Relaxed structures from a DFT study of an O vacancy holding one H in amorphous In-Ga-Zn oxide (In:Ga:Zn = 1:1:4)

They can include metastable forms and reference structures, such as a clean host or a free molecule. Learned potentials proposed many of the starting structures, and made any amorphous part.

A periodic cell (Ga12HIn12O83Zn48, charge -1), relaxed in HSE06:
156
Lattice="12.5053 0 0 0 12.5053 0 0 0 12.5053" pbc="T T T"
O 0.467 7.741 0.08
O 1.17 1.852 0.271
Zn 11.08 7.359 0.437
Zn 3.605 8.46 0.513
Ga 3.674 5.163 0.591
In 7.757 5.369 0.573
O 9.89 5.678 0.593
O 5.094 10.931 0.627
O 5.488 8.007 0.735
Zn 1.163 9.425 0.72
O 10.488 12.089 0.702
Zn 6.571 9.698 0.809
O 1.764 5.243 1.013
O 6.216 2.926 1.074
O 0.517 11.147 1.117
In 10.821 1.723 1.205
Ga 7.331 1.485 1.294
Zn 1.155 3.446 1.414
Zn 1.379 0.372 1.585
O 8.933 2.243 1.862
O 2.371 8.387 2.014
O 3.182 0.567 2.142
O 11.749 3.5 2.116
Zn 1.113 6.8 2.099
Zn 10.709 5.111 2.32
O 11.641 6.843 2.329
O 4.29 5.2 2.369
O 7.069 5.847 2.421
Zn 5.465 6.95 2.421
In 4.765 11.779 2.477
O 6.525 0.455 2.603
Zn 5.913 4.055 2.586
O 7.079 9.653 2.622
In 11.434 11.338 2.625
O 12.205 0.807 2.652
O 1.841 3.2 3.349
O 11.958 9.432 3.4
Zn 8.858 3.14 3.643
Zn 3.003 1.65 3.743
Ga 10.982 7.894 3.699
O 9.153 8.067 3.725
O 9.608 11.243 3.675
Ga 8.469 9.799 3.769
Zn 2.967 4.779 3.869
O 9.569 4.961 3.896
Zn 2.944 8.161 3.861
In 12.293 2.693 3.973
O 6.973 3.287 3.993
Zn 8.146 6.298 3.988
O 4.903 7.896 4.027
Zn 5.682 9.716 3.989
O 1.794 6.441 4.095
Zn 6.291 1.442 4.263
O 10.195 1.936 4.392
Zn 9.166 0.314 4.66
O 4.58 2.3 4.654
Zn 0.66 9.687 4.927
O 2.621 9.629 5.122
Zn 3.79 11.219 5.097
O 2.617 0.28 5.223
O 11.39 6.925 5.206
O 7.356 10.06 5.289
Zn 5.808 3.979 5.439
O 12.235 4.424 5.416
O 12.382 11.39 5.388
O 4.119 5.116 5.47
O 6.873 5.813 5.475
Ga 0.597 6.226 5.52
O 7.566 0.731 5.639
H 5.149 12.456 5.617
Zn 10.325 4.998 5.732
Zn 5.113 6.843 5.692
O 0.071 1.792 5.807
Ga 0.981 0.203 6.044
Zn 10.698 1.918 6.331
O 0.758 8.214 6.313
Zn 4.074 1.764 6.431
O 9.963 9.346 6.365
Zn 10.86 11.075 6.547
In 6.42 11.718 6.715
Zn 11.325 8.075 6.846
Ga 8.226 9.213 6.786
O 9.438 3.323 6.86
O 9.934 0.265 7.015
O 2.476 2.922 7.021
Zn 0.55 3.419 7.016
O 4.68 10.373 7.036
O 6.022 2.911 7.076
Zn 3.109 4.731 7.067
Ga 7.67 6.112 7.115
O 9.492 6.211 7.059
O 1.256 5.628 7.228
O 7.079 7.86 7.197
In 2.562 8.868 7.164
O 4.245 7.619 7.301
In 7.866 1.921 7.436
O 1.084 0.235 7.851
O 7.37 10.299 8.009
O 4.039 0.785 8.133
In 5.671 8.981 8.381
O 11.338 10.779 8.418
O 6.848 0.338 8.528
Zn 2.274 1.583 8.452
Zn 3.827 11.431 8.484
O 11.98 2.956 8.61
O 7.015 5.271 8.582
Zn 10.161 3.586 8.676
Zn 5.632 3.908 8.69
O 11.773 7.53 8.736
O 2.274 10.32 8.659
Ga 0.792 6.464 8.837
O 3.905 4.838 8.896
Zn 10.007 6.699 8.882
In 10.303 0.16 9.089
Zn 3.885 6.739 9.117
Zn 0.574 11.393 9.082
O 2.15 7.679 9.163
O 9.097 1.948 9.278
O 9.121 8.342 9.462
Zn 5.272 0.987 9.638
Zn 7.36 11.242 9.752
O 9.936 5.088 9.875
In 10.881 9.427 9.935
O 5.267 10.732 9.891
O 5.281 7.721 9.997
O 2.015 2.369 10.153
O 6.056 2.675 10.172
Zn 7.961 5.326 10.181
Zn 2.683 4.176 10.253
O 1.044 5.306 10.258
Zn 1.891 9.247 10.304
O 9.286 11.32 10.255
O 11.988 0.294 10.378
In 0.019 2.297 10.556
Zn 7.937 2.132 10.836
O 0.173 10.147 10.751
O 4.026 0.374 11.113
Ga 8.526 8.469 11.225
O 7.574 6.902 11.516
Ga 4.328 11.108 11.494
O 8.148 3.975 11.594
Ga 5.566 7.013 11.639
Zn 10.158 4.357 11.68
Zn 1.474 6.353 11.798
O 2.933 9.847 11.811
O 7.654 9.989 11.777
Zn 2.892 1.707 11.874
O 11.032 2.713 11.876
Zn 5.539 3.382 11.858
O 10.222 8.692 11.906
O 3.56 3.642 12.009
O 3.475 6.696 11.983
Zn 12.009 11.608 11.954
Zn 8.874 11.642 12.147
O 7.722 0.726 12.16
O 5.659 5.32 12.367

A periodic cell (Ga12HIn12O83Zn48, charge +1), relaxed in r2SCAN:
156
Lattice="12.5053 0 0 0 12.5053 0 0 0 12.5053" pbc="T T T"
O 0.512 7.85 0.015
O 1.065 1.896 0.217
Zn 11.158 7.36 0.394
Ga 3.671 5.153 0.642
In 7.828 5.51 0.633
O 9.944 5.708 0.586
Zn 3.515 8.502 0.603
O 5.12 10.989 0.642
O 10.548 12.143 0.748
O 5.441 8.053 0.838
Zn 6.56 9.751 0.933
O 5.951 2.585 1.047
O 1.766 5.237 1.052
In 5.04 0.458 1.178
In 10.93 1.763 1.191
Zn 0.93 9.309 1.222
O 0.541 11.154 1.203
Ga 7.595 1.625 1.26
Zn 1.197 3.438 1.455
Zn 1.392 0.384 1.569
O 9.05 2.552 1.777
O 3.191 0.929 1.89
O 11.799 3.529 2.136
O 2.351 8.308 2.159
Zn 10.717 5.104 2.328
Zn 1.167 6.659 2.27
O 11.7 6.816 2.3
O 4.289 5.166 2.423
O 6.748 0.464 2.462
Zn 5.89 4.022 2.476
O 7.041 5.83 2.478
Zn 5.455 6.985 2.523
O 12.279 0.862 2.699
O 6.994 9.656 2.763
In 11.468 11.403 2.778
O 12.048 9.376 3.29
O 1.862 3.245 3.4
Ga 10.991 7.873 3.65
Zn 3.002 1.674 3.714
Zn 8.845 3.174 3.68
O 9.163 8.083 3.702
O 9.592 11.231 3.735
O 6.923 3.247 3.904
O 9.564 4.973 3.901
Ga 8.425 9.796 3.86
Zn 5.485 9.933 3.875
In 12.316 2.702 4.008
Zn 3.023 4.771 3.961
Zn 8.165 6.344 4.003
Zn 2.957 8.129 4.021
Zn 6.252 1.365 4.101
O 4.904 7.928 4.115
O 1.816 6.394 4.207
O 10.137 1.903 4.378
Zn 3.545 11.187 4.426
O 2.336 0.096 4.699
Zn 9.102 0.294 4.71
O 4.585 2.068 4.712
Zn 0.6 9.612 4.96
O 11.341 6.854 5.146
O 2.547 9.611 5.277
O 12.23 11.341 5.266
Zn 5.916 4.062 5.389
O 12.21 4.388 5.468
O 4.207 5.147 5.535
O 6.945 5.824 5.505
O 7.457 10.106 5.453
O 7.411 0.738 5.605
Ga 0.55 6.187 5.569
Zn 10.289 5.005 5.746
Zn 5.191 6.946 5.802
Ga 0.928 0.118 5.859
O 0.044 1.735 5.858
H 4.587 10.173 6.235
Zn 10.663 1.905 6.315
O 0.619 8.135 6.329
O 9.963 9.279 6.44
Zn 10.765 11.046 6.526
Zn 4.291 1.997 6.577
In 6.707 11.675 6.781
O 9.451 3.356 6.853
Zn 11.183 7.882 6.877
Ga 8.244 9.127 6.919
O 9.803 0.262 6.98
O 2.504 2.947 6.952
Zn 0.551 3.418 7.028
O 6.027 2.994 7.058
Zn 3.112 4.78 7.084
O 9.532 6.268 7.129
O 4.839 10.625 7.061
Ga 7.697 6.117 7.173
O 6.987 7.837 7.249
O 1.24 5.602 7.295
In 2.344 8.712 7.31
O 4.242 7.795 7.4
In 7.868 1.978 7.453
O 1.456 0.004 7.631
Zn 3.343 11.629 8.029
O 4.099 0.848 8.152
O 7.434 10.238 8.164
Zn 2.239 1.644 8.364
O 11.356 10.873 8.372
O 6.925 0.363 8.533
O 12.012 2.898 8.61
O 7.048 5.232 8.616
In 5.675 9.045 8.575
Zn 10.211 3.603 8.684
Zn 5.619 3.929 8.73
O 2.303 10.232 8.749
O 11.74 7.486 8.799
O 3.898 4.863 8.915
Ga 0.721 6.373 8.941
Zn 9.966 6.699 9.034
In 10.325 0.204 9.098
Zn 0.599 11.415 9.075
Zn 3.868 6.766 9.193
O 9.128 1.988 9.273
O 2.078 7.609 9.269
O 9.077 8.366 9.487
Zn 5.314 0.875 9.682
O 9.897 5.043 9.926
In 10.854 9.482 9.912
O 5.429 10.806 9.934
Zn 7.428 11.25 9.875
O 2.08 2.311 10.118
O 5.267 7.703 10.095
O 6.066 2.638 10.15
O 12.092 0.295 10.331
Zn 2.692 4.166 10.275
Zn 7.917 5.319 10.254
O 9.352 11.333 10.306
O 1.005 5.218 10.365
Zn 1.795 9.178 10.475
In 0.062 2.324 10.611
O 0.149 10.196 10.717
Zn 7.964 2.157 10.81
Ga 8.529 8.503 11.29
O 4.264 0.444 11.46
Ga 4.397 11.009 11.454
O 7.549 6.942 11.564
O 8.057 3.981 11.696
Zn 10.122 4.325 11.733
O 10.941 2.659 11.809
Zn 5.58 3.434 11.813
Ga 5.509 7.027 11.765
O 3.045 9.806 11.766
Zn 2.862 1.751 11.901
Zn 1.468 6.359 11.863
O 10.252 8.694 11.902
O 7.702 10.029 11.915
O 3.568 3.653 12.012
Zn 12.058 11.587 11.985
O 3.481 6.697 12.054
O 7.796 0.755 12.151
Zn 8.951 11.636 12.223
O 5.676 5.299 12.487

A periodic cell (Ga12HIn12O83Zn48, charge +1), relaxed in HSE06:
156
Lattice="12.5053 0 0 0 12.5053 0 0 0 12.5053" pbc="T T T"
O 0.51 7.795 0.042
O 1.084 1.902 0.237
Zn 11.14 7.378 0.428
Ga 3.665 5.152 0.631
In 7.834 5.516 0.622
O 9.937 5.704 0.599
Zn 3.575 8.477 0.59
O 5.105 10.969 0.646
O 10.542 12.146 0.744
O 5.478 8.034 0.818
Zn 1.084 9.393 0.945
Zn 6.566 9.749 0.934
O 5.937 2.561 1.049
O 1.768 5.248 1.048
In 5.011 0.428 1.208
In 10.915 1.764 1.212
O 0.536 11.172 1.16
Ga 7.571 1.601 1.265
Zn 1.175 3.458 1.469
Zn 1.375 0.404 1.582
O 9.034 2.503 1.793
O 3.187 0.87 1.953
O 2.353 8.368 2.102
O 11.782 3.52 2.163
Zn 1.136 6.751 2.191
Zn 10.722 5.118 2.347
O 11.665 6.847 2.322
O 4.292 5.154 2.399
O 6.714 0.456 2.465
Zn 5.893 4.005 2.462
O 7.051 5.811 2.462
Zn 5.458 6.954 2.504
O 12.242 0.836 2.7
In 11.439 11.371 2.704
O 7.001 9.674 2.765
O 1.846 3.236 3.406
O 11.969 9.418 3.371
Zn 2.997 1.679 3.748
Zn 8.841 3.176 3.678
Ga 10.966 7.893 3.681
O 9.138 8.086 3.735
O 9.581 11.238 3.699
Zn 5.46 9.928 3.83
O 6.915 3.241 3.903
Zn 2.996 4.798 3.925
O 9.555 4.972 3.91
Ga 8.421 9.804 3.873
In 12.308 2.691 4.018
Zn 8.151 6.335 4.006
Zn 2.937 8.151 3.967
Zn 6.254 1.359 4.121
O 4.885 7.915 4.076
O 1.795 6.416 4.159
O 10.132 1.907 4.39
Zn 3.517 11.199 4.42
Zn 9.103 0.293 4.68
O 4.591 2.063 4.731
O 2.341 0.119 4.766
Zn 0.582 9.638 4.977
O 11.339 6.859 5.159
O 2.538 9.604 5.257
Zn 5.91 4.051 5.394
O 12.246 11.349 5.364
O 12.209 4.393 5.455
O 4.191 5.138 5.511
O 6.928 5.828 5.518
Ga 0.553 6.194 5.538
O 7.501 10.117 5.485
O 7.423 0.721 5.615
Zn 10.294 5.006 5.748
Zn 5.17 6.93 5.761
Ga 0.924 0.137 5.903
O 0.035 1.748 5.869
H 4.62 10.2 6.22
Zn 10.65 1.889 6.32
O 0.639 8.122 6.322
O 9.977 9.274 6.484
Zn 4.292 2 6.594
Zn 10.766 11.043 6.568
In 6.739 11.664 6.794
O 9.437 3.333 6.87
Zn 11.212 7.888 6.882
Ga 8.26 9.123 6.944
O 9.803 0.258 7.018
O 2.5 2.945 6.967
Zn 0.545 3.434 7.026
O 4.86 10.643 7.049
O 6.045 2.985 7.066
Zn 3.11 4.773 7.069
O 9.52 6.245 7.135
Ga 7.688 6.117 7.181
O 1.246 5.605 7.265
O 7.011 7.84 7.274
In 2.366 8.707 7.265
O 4.26 7.808 7.375
In 7.873 1.96 7.458
O 1.455 0.026 7.672
Zn 3.346 11.637 7.998
O 4.097 0.852 8.172
O 7.426 10.224 8.185
Zn 2.251 1.657 8.385
O 11.341 10.866 8.419
O 6.931 0.35 8.534
O 12.021 2.928 8.629
O 7.04 5.245 8.629
In 5.678 9.04 8.564
Zn 10.204 3.587 8.691
Zn 5.635 3.923 8.733
O 2.303 10.226 8.692
O 11.762 7.478 8.797
O 3.908 4.86 8.897
Ga 0.748 6.381 8.908
Zn 9.994 6.687 9.019
In 10.298 0.186 9.117
Zn 0.588 11.416 9.067
Zn 3.893 6.762 9.159
O 2.106 7.612 9.227
O 9.125 1.973 9.287
O 9.118 8.356 9.51
Zn 5.318 0.867 9.688
O 9.895 5.04 9.93
In 10.874 9.47 9.936
O 5.398 10.79 9.949
Zn 7.415 11.223 9.896
O 2.058 2.319 10.135
O 5.267 7.711 10.088
O 6.063 2.63 10.16
O 12.069 0.307 10.328
Zn 2.699 4.166 10.257
O 1.031 5.237 10.331
Zn 7.93 5.308 10.257
O 9.346 11.325 10.321
Zn 1.843 9.202 10.392
In 0.049 2.322 10.607
O 0.172 10.185 10.724
Zn 7.956 2.152 10.82
Ga 8.546 8.503 11.293
O 4.248 0.433 11.491
Ga 4.375 11.009 11.468
O 7.566 6.942 11.559
O 8.066 3.976 11.709
Zn 10.122 4.325 11.738
Ga 5.534 7.012 11.743
O 10.982 2.679 11.849
Zn 5.578 3.425 11.826
Zn 1.486 6.345 11.84
O 2.995 9.815 11.795
Zn 2.857 1.766 11.898
O 10.256 8.714 11.923
O 7.7 10.016 11.91
O 3.574 3.662 12.002
O 3.5 6.692 12.046
Zn 12.051 11.62 11.961
O 7.788 0.745 12.157
Zn 8.942 11.634 12.227
O 5.694 5.297 12.47

A periodic cell (Ga12HIn12O83Zn48, charge +1), relaxed in r2SCAN:
156
Lattice="12.5053 0 0 0 12.5053 0 0 0 12.5053" pbc="T T T"
O 1.266 1.854 0.396
Zn 11.145 7.375 0.413
Ga 3.688 5.17 0.631
In 7.827 5.532 0.627
O 9.938 5.71 0.601
Zn 3.565 8.458 0.609
O 5.084 10.969 0.69
O 5.473 8.037 0.815
O 10.523 12.157 0.763
Zn 1.073 9.367 0.95
Zn 6.557 9.754 0.961
In 5.13 0.475 1.11
O 5.926 2.588 1.062
O 1.781 5.25 1.062
In 10.944 1.759 1.24
O 0.53 11.149 1.194
Ga 7.616 1.668 1.293
Zn 1.229 3.462 1.504
Zn 1.37 0.363 1.62
O 9.079 2.581 1.793
O 2.34 8.332 2.114
O 11.835 3.519 2.173
Zn 1.153 6.712 2.246
O 3.275 0.424 2.281
Zn 10.728 5.094 2.334
O 11.691 6.822 2.302
O 4.298 5.16 2.41
O 6.764 0.476 2.457
Zn 5.901 4.032 2.514
O 7.046 5.817 2.479
Zn 5.482 6.995 2.518
O 12.274 0.818 2.744
O 7.008 9.651 2.775
In 11.45 11.353 2.763
H 3.424 12.095 2.767
O 1.917 3.163 3.438
O 11.985 9.381 3.383
Zn 8.871 3.155 3.73
Ga 10.978 7.854 3.672
O 9.151 8.053 3.717
O 9.601 11.223 3.757
O 6.948 3.216 3.899
O 9.575 4.961 3.905
Ga 8.447 9.778 3.872
Zn 2.95 1.65 4.048
In 12.314 2.674 4.038
Zn 3.029 4.777 3.953
Zn 8.162 6.318 4.02
Zn 2.966 8.14 3.971
Zn 5.588 9.898 4.03
Zn 6.273 1.33 4.124
O 4.911 7.917 4.102
O 1.812 6.387 4.183
O 10.167 1.886 4.412
Zn 9.144 0.264 4.79
O 4.646 2.104 4.778
Zn 0.591 9.599 4.981
O 2.532 0.047 5.059
Zn 3.792 11.051 5.068
O 11.334 6.837 5.168
O 2.521 9.539 5.268
Zn 5.912 4.017 5.396
O 7.456 10.072 5.448
O 12.278 11.334 5.367
O 12.221 4.381 5.451
O 4.215 5.132 5.519
O 6.947 5.781 5.508
O 7.416 0.682 5.616
Ga 0.563 6.197 5.568
Zn 10.299 5.005 5.75
Zn 5.199 6.93 5.787
O 0.103 1.72 5.881
Ga 0.963 0.087 5.997
Zn 10.725 1.915 6.368
O 0.618 8.103 6.363
O 9.944 9.272 6.49
Zn 10.779 11.019 6.565
Zn 4.345 1.969 6.653
In 6.528 11.635 6.732
O 9.433 3.33 6.833
Zn 11.181 7.883 6.889
Ga 8.212 9.125 6.943
O 9.838 0.268 6.988
O 2.537 2.955 6.951
Zn 0.591 3.448 7.009
O 4.7 10.646 7.029
O 6.069 2.978 7.083
Zn 3.145 4.793 7.085
Ga 7.676 6.109 7.183
O 9.518 6.233 7.153
O 6.957 7.821 7.227
O 1.242 5.575 7.295
In 2.376 8.727 7.288
In 7.891 1.905 7.43
O 4.21 7.707 7.382
O 1.426 0.036 7.785
Zn 3.397 11.621 8.12
O 7.343 10.227 8.155
O 4.082 0.893 8.254
Zn 2.253 1.68 8.381
In 5.542 9.111 8.45
O 11.35 10.864 8.423
O 6.939 0.328 8.502
O 11.95 2.923 8.525
Zn 10.141 3.638 8.649
O 7.022 5.245 8.644
Zn 5.64 3.888 8.752
O 11.735 7.485 8.823
O 2.288 10.211 8.771
O 3.925 4.855 8.923
Ga 0.724 6.377 8.927
Zn 9.955 6.701 9.04
In 10.294 0.176 9.112
Zn 0.592 11.411 9.139
Zn 3.899 6.761 9.194
O 9.136 1.985 9.296
O 2.091 7.586 9.273
O 9.082 8.379 9.484
Zn 5.37 0.786 9.702
Zn 7.404 11.228 9.845
O 9.899 5.04 9.941
In 10.879 9.449 9.937
O 5.345 10.956 9.97
O 2.007 2.367 10.127
O 5.226 7.828 10.086
O 6.055 2.587 10.18
Zn 2.692 4.208 10.266
O 0.977 5.2 10.347
Zn 7.923 5.305 10.261
O 9.315 11.328 10.325
O 12.044 0.334 10.372
Zn 1.807 9.159 10.446
In 12.489 2.382 10.49
Zn 7.945 2.14 10.808
O 0.157 10.207 10.766
Ga 8.512 8.528 11.273
O 7.55 6.95 11.537
Ga 4.341 11.003 11.511
O 4.227 0.465 11.598
O 8.065 3.967 11.712
Ga 5.532 7.049 11.71
Zn 2.854 1.799 11.813
Zn 5.589 3.45 11.812
Zn 10.122 4.323 11.75
Zn 1.467 6.33 11.845
O 2.958 9.818 11.845
O 11.078 2.732 11.901
O 10.23 8.702 11.917
O 7.664 10.035 11.914
O 3.581 3.678 11.991
O 3.485 6.698 12.027
Zn 12.02 11.624 11.994
O 7.758 0.769 12.19
Zn 8.912 11.645 12.23
O 5.686 5.319 12.453
O 0.499 7.82 12.471

A periodic cell (Ga12HIn12O83Zn48, charge +1), relaxed in HSE06:
156
Lattice="12.5053 0 0 0 12.5053 0 0 0 12.5053" pbc="T T T"
O 0.475 7.791 0.048
Zn 11.101 7.407 0.443
O 1.15 1.88 0.506
Ga 3.679 5.202 0.595
In 7.81 5.545 0.577
O 9.913 5.732 0.591
Zn 3.608 8.481 0.588
O 10.501 12.153 0.749
O 5.504 8.04 0.765
Zn 1.142 9.435 0.799
O 5.062 10.972 0.794
O 1.784 5.286 1.05
Zn 6.56 9.774 0.961
O 5.919 2.577 1.084
In 10.962 1.777 1.192
O 0.511 11.171 1.162
In 5.024 0.48 1.306
Ga 7.591 1.636 1.286
Zn 1.181 3.525 1.537
Zn 1.331 0.375 1.677
O 9.076 2.51 1.79
O 2.356 8.406 2.061
O 11.789 3.535 2.184
Zn 1.119 6.817 2.158
Zn 10.71 5.127 2.328
O 11.652 6.86 2.327
O 4.307 5.168 2.363
O 7.055 5.81 2.433
O 3.183 0.381 2.455
O 6.74 0.467 2.471
Zn 5.916 4.03 2.497
Zn 5.485 6.979 2.455
O 12.193 0.799 2.744
In 11.393 11.339 2.672
O 7.03 9.673 2.786
H 3.315 12.063 2.949
O 1.887 3.159 3.449
O 11.956 9.429 3.422
Zn 8.877 3.15 3.709
Ga 10.979 7.889 3.711
O 9.15 8.048 3.748
O 9.6 11.217 3.743
O 6.95 3.193 3.883
Zn 2.989 4.794 3.873
O 9.57 4.966 3.902
Zn 2.97 8.169 3.907
Ga 8.457 9.772 3.899
In 12.264 2.66 4.02
Zn 8.147 6.301 4
O 4.913 7.911 4.037
Zn 5.584 9.915 4.009
Zn 2.918 1.683 4.139
O 1.819 6.425 4.114
Zn 6.301 1.31 4.162
O 10.162 1.904 4.444
Zn 9.185 0.26 4.796
O 4.662 2.092 4.788
Zn 0.648 9.656 4.956
O 11.389 6.882 5.199
O 2.588 9.58 5.212
Zn 3.836 11.116 5.174
O 2.61 0.13 5.292
Zn 5.863 3.909 5.388
O 12.256 4.404 5.411
O 4.169 5.043 5.456
O 6.904 5.715 5.474
Ga 0.615 6.21 5.527
O 7.561 10.038 5.524
O 12.373 11.347 5.459
O 7.428 0.611 5.615
Zn 5.141 6.787 5.631
Zn 10.37 5.034 5.702
O 0.105 1.754 5.84
Ga 0.977 0.14 6.119
O 0.744 8.13 6.33
Zn 10.738 1.926 6.402
O 10.046 9.272 6.496
Zn 10.854 11.034 6.588
Zn 4.292 1.876 6.656
In 6.573 11.528 6.72
O 9.355 3.279 6.816
Zn 11.357 7.973 6.892
O 9.872 0.248 6.984
O 2.546 2.917 7.031
Zn 0.613 3.434 6.973
Ga 8.352 9.107 7.017
O 6.04 2.903 7.102
Zn 3.151 4.752 7.071
Ga 7.711 5.981 7.114
O 9.537 6.106 7.134
O 4.787 10.462 7.126
O 1.278 5.592 7.249
O 7.156 7.741 7.171
In 2.497 8.796 7.219
O 4.226 7.569 7.271
In 7.883 1.852 7.391
O 1.107 0.24 7.925
In 5.69 8.796 8.236
O 7.334 10.12 8.223
O 4.074 0.807 8.274
O 6.987 0.244 8.431
Zn 2.296 1.605 8.465
O 11.89 3.004 8.46
O 11.314 10.821 8.472
Zn 3.809 11.43 8.52
Zn 10.058 3.655 8.604
O 7.001 5.238 8.614
Zn 5.641 3.87 8.741
O 2.29 10.292 8.683
O 11.782 7.5 8.8
O 3.925 4.838 8.915
Ga 0.79 6.428 8.859
Zn 10.012 6.684 8.955
In 10.224 0.12 9.105
Zn 0.561 11.411 9.138
Zn 3.875 6.733 9.179
O 2.141 7.66 9.188
O 9.118 1.955 9.282
O 9.138 8.352 9.464
Zn 5.484 0.833 9.617
O 9.875 5.058 9.916
Zn 7.327 11.149 9.893
O 5.223 7.834 10.023
In 10.909 9.421 9.967
O 5.212 11.316 10.105
O 1.916 2.383 10.169
O 6.055 2.579 10.196
Zn 2.659 4.194 10.235
Zn 7.919 5.318 10.227
O 1.026 5.292 10.292
Zn 1.888 9.237 10.347
O 9.268 11.288 10.318
O 11.926 0.333 10.396
In 12.382 2.354 10.365
Zn 7.974 2.164 10.822
O 0.19 10.192 10.771
Ga 8.506 8.537 11.227
O 7.545 6.962 11.49
O 8.071 3.986 11.694
Zn 10.124 4.359 11.726
Ga 5.538 7.055 11.66
Ga 4.247 11.164 11.673
Zn 5.542 3.409 11.841
Zn 1.461 6.362 11.826
O 7.595 10.021 11.843
Zn 2.703 1.893 11.899
O 11.096 2.778 11.874
O 10.2 8.732 11.922
O 2.936 9.858 11.85
O 3.994 0.515 11.972
O 3.555 3.712 11.977
O 3.495 6.735 11.993
Zn 12.011 11.646 11.98
O 7.77 0.777 12.176
Zn 8.902 11.664 12.197
O 5.684 5.326 12.392

A periodic cell (Ga12HIn12O83Zn48, charge +1), relaxed in r2SCAN:
156
Lattice="12.5053 0 0 0 12.5053 0 0 0 12.5053" pbc="T T T"
O 0.503 7.778 0.028
O 1.058 1.914 0.229
Zn 11.13 7.366 0.415
Ga 3.671 5.159 0.619
In 7.805 5.518 0.608
O 9.917 5.694 0.596
Zn 3.595 8.471 0.608
O 5.055 10.94 0.689
O 10.524 12.126 0.748
O 5.493 8.022 0.808
Zn 1.121 9.394 0.875
O 1.769 5.237 1.045
Zn 6.555 9.764 0.955
O 5.941 2.579 1.054
In 4.985 0.428 1.216
Ga 7.575 1.603 1.22
In 10.911 1.743 1.206
O 0.536 11.159 1.155
Zn 1.37 0.382 1.527
Zn 1.183 3.452 1.469
O 9.021 2.509 1.808
O 3.155 0.905 1.96
O 11.786 3.514 2.145
O 2.349 8.341 2.09
Zn 1.127 6.746 2.171
Zn 10.694 5.089 2.34
O 11.663 6.804 2.299
O 6.74 0.421 2.408
O 4.289 5.159 2.398
Zn 5.89 4.015 2.456
O 7.039 5.784 2.476
Zn 5.476 6.977 2.505
O 12.269 0.831 2.703
In 11.465 11.355 2.736
O 7.002 9.646 2.772
O 1.869 3.212 3.433
O 11.978 9.378 3.358
Zn 8.815 3.134 3.701
Ga 10.972 7.86 3.656
O 9.146 8.067 3.694
O 9.607 11.228 3.74
Zn 2.818 1.568 3.755
O 6.834 3.198 3.943
Zn 2.998 4.805 3.916
O 9.529 4.931 3.907
Zn 2.953 8.111 3.938
Ga 8.445 9.795 3.859
In 12.273 2.683 4.019
Zn 8.174 6.351 3.984
Zn 5.596 9.888 4.043
Zn 6.441 1.282 4.087
O 4.902 7.9 4.091
O 1.788 6.391 4.161
O 10.141 1.905 4.425
Zn 9.208 0.235 4.837
O 4.605 1.501 4.832
O 2.437 0 4.875
H 4.341 0.566 4.946
Zn 3.684 10.982 4.891
Zn 0.555 9.581 4.971
O 11.311 6.825 5.144
O 2.483 9.496 5.242
O 12.25 11.328 5.331
Zn 6.027 4.151 5.445
O 7.441 10.084 5.434
O 12.196 4.375 5.46
O 4.235 5.076 5.486
O 6.98 5.866 5.51
Ga 0.54 6.191 5.548
O 7.451 0.664 5.64
Zn 10.274 4.99 5.749
Zn 5.189 6.957 5.786
Ga 0.944 0.087 5.931
O 0.095 1.727 5.862
Zn 10.724 1.932 6.373
O 0.592 8.088 6.358
O 9.935 9.268 6.47
Zn 10.789 11.002 6.562
Zn 4.335 2.088 6.731
In 6.502 11.638 6.75
O 2.547 2.947 6.939
O 9.434 3.339 6.859
Zn 11.148 7.853 6.881
Ga 8.205 9.157 6.937
O 9.863 0.264 6.98
O 6.057 2.997 7.035
Zn 0.577 3.436 7.019
O 4.706 10.603 7.024
Zn 3.133 4.807 7.06
Ga 7.701 6.169 7.201
O 9.538 6.257 7.152
O 6.95 7.855 7.247
O 1.243 5.562 7.273
In 2.365 8.707 7.268
In 7.895 1.898 7.443
O 4.201 7.686 7.365
O 1.447 0.003 7.706
Zn 3.393 11.609 8.053
O 4.073 0.878 8.243
O 7.356 10.254 8.155
Zn 2.223 1.646 8.376
O 11.365 10.849 8.408
O 6.9 0.348 8.509
In 5.537 9.128 8.471
O 12.001 2.883 8.578
O 7.037 5.237 8.612
Zn 10.197 3.596 8.68
O 2.288 10.202 8.742
Zn 5.647 3.902 8.751
O 11.742 7.468 8.816
O 3.921 4.84 8.897
Ga 0.729 6.362 8.913
In 10.324 0.171 9.11
Zn 9.972 6.685 9.061
Zn 0.61 11.392 9.105
Zn 3.9 6.745 9.176
O 9.141 1.962 9.27
O 2.095 7.575 9.252
O 9.083 8.364 9.472
Zn 5.32 0.799 9.733
O 9.9 5.021 9.938
In 10.877 9.441 9.923
Zn 7.401 11.248 9.851
O 5.359 10.902 9.976
O 2.046 2.326 10.123
O 5.227 7.799 10.07
O 6.058 2.601 10.156
Zn 2.7 4.164 10.249
Zn 7.923 5.292 10.243
O 12.084 0.293 10.344
O 0.999 5.191 10.331
O 9.331 11.308 10.301
Zn 1.828 9.154 10.411
In 0.034 2.334 10.6
Zn 7.96 2.143 10.786
O 0.163 10.165 10.754
Ga 8.508 8.514 11.261
O 7.544 6.935 11.517
Ga 4.336 11.01 11.504
O 4.223 0.449 11.559
O 8.047 3.96 11.693
Ga 5.522 7.033 11.701
O 10.926 2.642 11.823
Zn 5.576 3.418 11.811
Zn 10.107 4.309 11.752
Zn 1.476 6.329 11.818
O 2.946 9.809 11.834
Zn 2.837 1.776 11.893
O 10.229 8.681 11.901
O 7.672 10.023 11.911
O 3.57 3.658 11.994
O 3.486 6.698 12.024
Zn 12.023 11.603 11.967
O 7.792 0.74 12.12
Zn 8.93 11.613 12.211
O 5.675 5.303 12.443
